Relaxed point defects in CdZn3S4 (P-43m)

Each is one defect in a periodic cell, named by the atoms that it adds and removes. Nearby atoms may have rearranged, and its site needn't be the most stable one. Unless it was free, the lattice is the bulk crystal's, which may come from another functional.

One interstitial Ni atom (Cd6NiS24Zn18, charge +2, atomic moments summing to 1.8 μB), relaxed in r2SCAN:
49
Lattice="-5.5112 -5.5112 5.5112 -5.5112 5.5112 5.5112 -5.5112 0 -11.0225" pbc="T T T"
S -7.011 -1.497 -9.509
S -6.966 1.414 -6.96
Zn -8.282 -2.626 -5.511
Cd -5.527 0.006 -5.474
Zn -8.276 2.625 -5.502
S -9.601 -4.109 -4.081
S -6.963 -1.443 -4.044
S -9.598 1.416 -4.049
Zn -2.797 0.014 -2.753
Zn -10.952 2.806 -2.801
Zn -11.109 -2.715 -2.705
Zn -5.507 -2.731 -2.729
Zn -8.247 0.015 -2.749
Zn -5.423 2.705 -2.672
S -9.554 -1.484 -1.495
S -6.972 1.498 -1.458
S -6.961 -4.033 -1.428
S -15.036 -1.371 -1.361
S -4.084 -1.413 -1.424
S -12.503 1.381 -1.398
S -9.606 4.057 -1.399
Zn -8.249 -2.73 0.024
Cd -10.811 -0.018 0.027
Cd -5.527 0.041 0.007
Cd -0.244 -0.03 -0.012
Ni -13.808 0.09 0.025
Zn -8.251 2.781 0.03
S -9.587 -4.035 1.432
S -12.553 -1.361 1.382
S -6.962 -1.41 1.452
S -9.55 1.493 1.486
S -4.078 1.488 1.475
S -6.967 4.11 1.462
Zn -5.538 -2.739 2.745
Zn -5.622 2.701 2.687
Zn -8.251 0.022 2.77
Zn -2.801 0.005 2.764
Zn -13.791 0.007 2.917
S -7.011 -4.026 4.038
S -9.582 -1.406 4.068
S -4.098 -1.438 4.062
S -6.969 1.474 4.097
Zn -8.301 -2.742 5.502
Cd -11.038 0.012 5.511
Cd -5.532 0.003 5.497
Zn -8.314 2.76 5.507
S -6.963 -1.454 6.934
S -9.611 1.465 6.953
Zn -8.296 -0.002 8.125

One interstitial Ni atom (Cd6NiS24Zn18, charge +4, atomic moments summing to 1.8 μB), loosely relaxed in r2SCAN:
49
Lattice="-5.5112 -5.5112 5.5112 -5.5112 5.5112 5.5112 -5.5112 0 -11.0225" pbc="T T T"
S -6.962 1.403 -6.976
Zn -8.265 -2.588 -5.514
Cd -5.515 -0.007 -5.494
Zn -8.265 2.586 -5.51
S -9.518 -4.152 -4.164
S -6.929 -1.459 -4.045
S -9.572 1.401 -4.048
S -12.523 3.994 -3.99
Zn -10.879 2.861 -2.873
Zn -8.215 -0.015 -2.771
Zn -2.784 0.014 -2.76
Zn -11.171 -2.647 -2.643
Zn -5.292 2.574 -2.563
S -9.517 -1.523 -1.528
S -6.965 1.477 -1.473
S -6.933 -4.044 -1.447
S -4.059 -1.431 -1.448
S -12.521 1.364 -1.352
S -9.581 4.061 -1.427
S -14.992 -1.329 -1.333
Zn -8.225 -2.754 -0.001
Ni -13.775 0.027 -0.005
Cd -10.751 -0.028 -0.012
Cd -5.505 0.018 -0.004
Cd -0.266 -0.026 0.001
Zn -8.252 2.782 -0.009
S -12.559 -1.329 1.332
S -9.563 -4.059 1.407
S -6.96 -1.431 1.437
S -6.978 4.099 1.435
S -9.517 1.48 1.465
S -4.057 1.479 1.47
Zn -5.742 2.561 2.556
Zn -5.547 -2.753 2.737
Zn -8.239 0.004 2.75
Zn -2.806 -0.012 2.768
Zn -10.982 2.754 2.761
Zn -13.778 0.02 2.923
S -7.01 -4.031 4.039
S -4.089 -1.46 4.04
S -9.558 -1.413 4.074
S -6.977 1.446 4.099
Zn -8.279 -2.729 5.512
Cd -11.018 0.015 5.511
Cd -5.502 -0.006 5.481
Zn -8.302 2.765 5.503
S -6.951 -1.448 6.929
S -9.595 1.471 6.954
Zn -8.263 0.021 8.094

One interstitial Ni atom (Cd6NiS24Zn18, charge -2), relaxed in r2SCAN:
49
Lattice="-5.5112 -5.5112 5.5112 -5.5112 5.5112 5.5112 -5.5112 0 -11.0225" pbc="T T T"
S -9.51 -1.523 -6.981
S -6.993 1.37 -6.996
Zn -8.07 -2.925 -5.681
Zn -8.274 2.626 -5.56
Cd -10.901 -5.405 -5.47
Cd -10.948 -0.13 -5.475
Cd -5.552 -0.046 -5.485
S -9.602 1.426 -4.091
S -9.737 -3.89 -3.91
S -7.069 -1.274 -3.929
Ni -7.522 -3.505 -3.512
Zn -10.983 2.801 -2.865
Zn -2.697 -0.035 -2.765
Zn -5.464 2.596 -2.76
Zn -11.087 -2.609 -2.588
Zn -8.411 0.026 -2.597
S -12.409 1.368 -1.817
S -4.028 -1.495 -1.493
S -9.552 4.068 -1.462
S -15.066 -1.433 -1.444
S -6.921 1.421 -1.393
S -7.124 -3.883 -1.312
S -9.821 -1.221 -1.211
Zn -8.44 -2.603 0.044
Cd -5.516 -0.105 -0.029
Zn -8.162 2.793 -0.02
Cd -11.572 0.543 0.54
S -12.407 -1.78 1.391
S -1.421 -1.397 1.355
S -9.246 1.396 1.421
S -4.09 1.403 1.421
S -6.857 4.106 1.432
S -9.535 -4.148 1.456
S -6.924 -1.477 1.5
Zn -13.657 -0.153 2.614
Zn -10.875 2.631 2.601
Zn -5.476 -2.791 2.739
Zn -2.754 -0.042 2.704
Zn -8.137 -0.02 2.817
Zn -5.479 2.757 2.758
S -9.587 -1.457 4.036
S -6.934 -4.084 4.053
S -6.846 1.426 4.132
Cd -11.097 0.08 5.342
Zn -8.303 -2.804 5.467
Zn -8.225 2.746 5.488
S -7.023 -1.504 6.893
S -9.614 1.443 6.858
Zn -8.316 -0.037 8.113

One interstitial Ni atom (Cd6NiS24Zn18, charge -1, atomic moments summing to 0.6 μB), relaxed in r2SCAN:
49
Lattice="-5.5112 -5.5112 5.5112 -5.5112 5.5112 5.5112 -5.5112 0 -11.0225" pbc="T T T"
S -6.96 1.391 -6.995
Zn -8.202 -2.818 -5.668
Zn -8.261 2.644 -5.555
Cd -10.991 -0.069 -5.493
Cd -5.53 -0.026 -5.499
S -9.583 1.416 -4.084
S -9.684 -3.982 -3.983
S -7.034 -1.337 -3.987
Ni -7.532 -3.502 -3.505
Zn -2.708 -0.019 -2.776
Zn -5.467 2.646 -2.762
Zn -10.988 2.76 -2.834
Zn -11.033 -2.651 -2.64
Zn -8.383 -0.008 -2.63
S -12.46 1.417 -1.686
S -4.022 -1.455 -1.458
S -7.044 -3.973 -1.354
S -15.057 -1.456 -1.45
S -6.934 1.422 -1.424
S -9.577 4.039 -1.441
S -9.784 -1.262 -1.253
Zn -8.396 -2.646 -0.006
Cd -5.513 -0.055 -0.01
Cd -16.461 0.035 -0.007
Zn -8.184 2.771 -0.018
Cd -11.492 0.462 0.466
S -9.542 -4.119 1.44
S -12.452 -1.686 1.43
S -9.352 1.434 1.449
S -4.066 1.422 1.421
S -6.885 4.084 1.434
S -6.937 -1.478 1.456
Zn -5.49 -2.782 2.722
Zn -13.73 -0.155 2.702
Zn -2.737 -0.021 2.706
Zn -10.882 2.72 2.693
Zn -5.477 2.752 2.749
Zn -8.172 -0.03 2.778
S -6.93 -4.081 4.042
S -9.561 -1.469 4.035
S -4.047 -1.465 4.023
S -6.887 1.436 4.089
Cd -11.034 0.021 5.408
Zn -8.266 -2.796 5.478
Zn -8.225 2.745 5.494
S -6.985 -1.49 6.917
S -9.587 1.441 6.89
S -6.927 4.084 6.902
Zn -8.292 -0.039 8.165

One interstitial Ni atom (Cd6NiS24Zn18, charge +1, atomic moments summing to 0.9 μB), loosely relaxed in r2SCAN:
49
Lattice="-5.5112 -5.5112 5.5112 -5.5112 5.5112 5.5112 -5.5112 0 -11.0225" pbc="T T T"
S -6.952 -1.444 -9.572
S -6.977 1.416 -6.947
Zn -8.236 -2.724 -5.676
Cd -5.434 0.034 -5.576
Zn -8.28 2.721 -5.52
S -9.68 -4.083 -4.068
S -6.942 -1.396 -4.059
S -9.584 1.434 -4.076
Ni -7.89 -3.228 -3.215
Zn -2.724 0.002 -2.763
Zn -11.023 2.737 -2.796
Zn -11.108 -2.728 -2.724
Zn -8.297 0.047 -2.723
Zn -5.503 2.72 -2.749
S -15.057 -1.47 -1.474
S -12.45 1.425 -1.487
S -6.941 -4.065 -1.385
S -9.598 -1.444 -1.436
S -4.025 -1.434 -1.437
S -6.946 1.439 -1.438
S -9.576 4.005 -1.439
Cd -11.042 0.018 0.023
Cd -5.503 -0.015 -0.005
Zn -8.222 2.741 0.01
Zn -8.293 -2.729 0.052
S -12.446 -1.505 1.422
S -6.944 -1.447 1.445
S -9.533 1.424 1.434
S -4.061 1.445 1.424
S -6.941 4.071 1.438
S -9.571 -4.084 1.457
Zn -5.512 -2.768 2.733
Zn -2.763 0.011 2.724
Zn -5.498 2.739 2.736
Zn -10.87 2.758 2.745
Zn -13.739 -0.169 2.776
Zn -8.227 -0.009 2.763
S -9.554 -1.468 4.03
S -4.08 -1.43 4.031
S -6.944 -4.062 4.052
S -6.941 1.449 4.057
Cd -5.549 5.425 5.418
Zn -8.262 -2.774 5.496
Cd -10.925 -0.069 5.538
Cd -5.519 -0.012 5.507
Zn -8.233 2.75 5.506
S -6.977 -1.445 6.94
S -9.564 1.462 6.943
Zn -8.274 0.001 8.238

One interstitial Ni atom (Cd6NiS24Zn18, charge +3, atomic moments summing to 2.5 μB), loosely relaxed in r2SCAN:
49
Lattice="-5.5112 -5.5112 5.5112 -5.5112 5.5112 5.5112 -5.5112 0 -11.0225" pbc="T T T"
S -6.958 -1.428 -9.549
S -7.018 1.406 -6.933
Zn -8.271 -2.769 -5.71
Cd -5.421 0.088 -5.604
Zn -8.316 2.751 -5.526
S -9.616 1.452 -4.094
S -9.548 -4.054 -4.034
S -6.975 -1.483 -4.041
Zn -11.238 -2.773 -2.772
Ni -8.264 -2.747 -2.757
Zn -8.269 0.197 -2.755
Zn -11.032 2.761 -2.789
Zn -2.721 0.007 -2.716
Zn -5.508 2.76 -2.724
S -6.989 -4.055 -1.475
S -9.563 -1.49 -1.473
S -15.072 -1.428 -1.454
S -12.446 1.41 -1.502
S -4.032 -1.429 -1.415
S -6.924 1.454 -1.415
S -9.597 4.006 -1.416
Cd -5.482 0.001 0.025
Zn -8.224 2.756 0.015
Cd -11.108 0.085 0.088
Zn -8.264 -2.768 0.2
S -12.45 -1.507 1.412
S -9.519 1.408 1.423
S -9.603 -4.102 1.502
S -6.935 -1.427 1.464
S -4.079 1.47 1.452
S -6.977 4.085 1.453
Zn -2.802 0.003 2.718
Zn -5.513 -2.756 2.756
Zn -13.777 -0.204 2.754
Zn -8.223 0.004 2.793
Zn -10.813 2.743 2.765
Zn -5.514 2.765 2.755
S -9.578 -1.431 4.037
S -4.088 -1.429 4.046
S -6.96 -4.02 4.076
S -6.95 1.472 4.059
Cd -5.628 5.411 5.396
Zn -8.31 -2.759 5.508
Cd -5.543 0 5.482
Zn -8.227 2.755 5.515
Cd -10.904 -0.101 5.625
S -6.996 -1.426 6.926
S -9.577 1.493 6.947
Zn -8.304 0.009 8.228

One interstitial Ni atom (Cd12NiS48Zn36), relaxed in r2SCAN:
97
Lattice="5.5112 11.0225 5.5112 5.5112 5.5112 -11.0225 -5.5112 11.0225 -5.5112" pbc="T T T"
S 1.355 17.997 -15.082
S 4.055 12.461 -12.463
S 1.435 15.09 -12.466
S 4.063 18.001 -12.368
S 4.051 23.524 -12.442
Zn 2.738 8.271 -11.008
Cd -0.004 11.033 -11.021
Cd 5.508 11.024 -10.998
Zn 2.75 13.777 -11.028
Cd -0.003 16.568 -11.03
Zn 2.736 19.32 -10.97
Cd 5.495 22.052 -11.018
S 4.031 9.597 -9.566
S 1.449 12.477 -9.582
S 6.938 12.493 -9.557
S -1.449 15.098 -9.583
S 4.052 15.087 -9.576
S 6.955 17.987 -9.557
S 6.95 23.493 -9.563
S 1.43 17.99 -9.546
S 4.058 20.621 -9.544
Zn 2.74 5.517 -8.25
Zn 2.72 11.025 -8.252
Zn 0.004 13.785 -8.299
Zn 5.488 13.786 -8.256
Zn 2.747 16.53 -8.27
Zn 8.256 16.53 -8.258
Zn 5.493 19.286 -8.256
Zn 8.254 22.038 -8.259
Zn 5.496 24.798 -8.26
Zn 0 8.289 -8.239
Zn 5.459 8.289 -8.248
Zn 8.249 11.069 -8.237
Zn 2.739 22.049 -8.245
S -1.441 12.469 -7.01
S 4.055 12.467 -6.965
S 1.454 15.068 -6.967
S 4.048 17.976 -6.957
S 6.946 20.591 -6.954
S 4.028 6.976 -6.939
S 1.41 9.611 -6.922
S 6.94 9.59 -6.94
S 6.943 15.093 -6.949
S 9.556 17.985 -6.949
S 1.433 20.595 -6.945
S 4.048 23.501 -6.947
Zn -2.746 13.778 -5.582
Cd 0.043 16.557 -5.555
Zn 2.741 2.76 -5.502
Cd -0.006 5.526 -5.502
Zn 2.719 8.285 -5.502
Cd 5.494 11.044 -5.491
Cd -0.045 11.086 -5.459
Zn 2.78 13.784 -5.518
Zn 8.243 13.792 -5.489
Cd 5.516 16.56 -5.5
Zn 2.75 19.288 -5.508
S -1.439 9.531 -4.072
S 4.059 9.568 -4.06
S 1.501 12.472 -4.063
S 4.068 15.094 -4.063
S 1.447 17.984 -4.056
S 4.069 20.591 -4.072
S 1.446 6.957 -4.05
S 6.949 12.479 -4.04
S 9.561 15.096 -4.048
S -1.447 15.181 -4.048
S 6.951 17.994 -4.041
Ni -2.259 13.278 -3.245
Zn 2.751 5.503 -2.756
Zn -2.743 10.954 -2.759
Zn 2.758 16.532 -2.758
Zn -0.013 19.284 -2.753
Zn 2.759 22.035 -2.776
Zn -0.005 8.245 -2.745
Zn 5.49 8.266 -2.74
Zn 2.774 11.013 -2.748
Zn 0.082 13.776 -2.749
Zn 5.495 13.781 -2.741
S 1.453 9.563 -1.457
S 4.06 17.979 -1.452
S 1.459 20.587 -1.457
S 1.432 4.067 -1.446
S 4.044 6.957 -1.44
S 4.053 12.473 -1.434
S 1.454 15.1 -1.431
S 6.944 15.088 -1.438
Zn 2.743 8.26 0.011
Cd 0.044 10.985 0.023
Cd 5.506 11.03 0.012
Zn 2.748 13.777 0.014
Zn 2.75 19.271 -0.001
S 4.054 9.574 1.453
S 6.953 12.475 1.46
S 4.058 15.089 1.454
Zn 5.494 13.773 2.764
Cd 5.491 10.983 5.472
